Computed properties of Ru4CuAl3 (P4/mmm)

This crystal was derived from Ru4FeAl3 (P4/mmm; itself a constructed crystal) by replacing Fe by Cu.

Structure relaxed by PBEsol in the program Quantum ESPRESSO. Relaxed separately: the machine-learned potential MACE-MPA-0, r2SCAN (VASP) and mBEEF (VASP).

Computing times, on virtual CPUs of a shared AMD EPYC server
Method | k-points | One run
PBEsol (Quantum ESPRESSO) | 5×5×5 | 2.7 min on 8 CPUs
r2SCAN (VASP) | 5×5×5 | not given
mBEEF (VASP) | 5×5×5 | not given
MACE-MPA-0 | n/a | under 1 s on 1 CPU
PBEsol+DMFT (w2dynamics) | 10×10×8 | not given
One run is the wall time to compute the 16-atom cell from scratch, at fixed geometry with those k-points, plus any analysis of its bands, orbitals and charges, which differs between methods. DMFT's k-points and times are for primitive cells, which can have fewer atoms, and one run covers its bands and all the iterations of its loop.

mBEEF is a meta-GGA that was fitted to molecules, solids and adsorption together. The density of states is a broadened average over interpolated bands, and can be 20% or more from the value at the Fermi level itself.

The crystal is tetragonal (P4/mmm). Its 16-atom cell in POSCAR format:
Ru4CuAl3
1.0
0 -4.1857 -4.1857
0 -4.1857 4.1857
-5.9348 -4.1857 0
Al Cu Ru
6 2 8
Direct
0.25 0.25 0.5
0.5 0 0
0.75 0.25 0.5
0.75 0.75 0.5
0 0.5 0
0.25 0.75 0.5
0 0 0
0.5 0.5 0
0.8742 0.3742 0.7516
0.1258 0.6258 0.2484
0.8742 0.8742 0.7516
0.1258 0.1258 0.2484
0.3742 0.8742 0.7516
0.6258 0.1258 0.2484
0.3742 0.3742 0.7516
0.6258 0.6258 0.2484

Method | Formation energy (eV/atom) | Volume per atom (Å³) | Bulk modulus (GPa) | Density of states within 0.4 eV of E_F (states/eV per atom)
PBEsol | −0.340 | 13.00 | n/a | 0.94
MACE-MPA-0 | −0.385 | 13.45 | 199 | n/a
r2SCAN | −0.416 | 13.13 | n/a | 0.91
mBEEF | −0.480 | 12.92 | n/a | 0.88

It has no band gap in PBEsol, and the states at the Fermi level are mainly Ru d. Dynamical mean-field theory (PBEsol+DMFT in w2dynamics; U = 9.4 eV and J = 0.98 eV on Cu d; U = 4.7 eV and J = 0.62 eV on Ru d) describes the paramagnet at 600 K. Such results depend on U and J. The paramagnet is a Fermi liquid. It has a mass enhancement of 1.2 and no large unscreened d moment.

At 0 K, MACE-MPA-0 finds no imaginary vibration in a supercell of 64 atoms.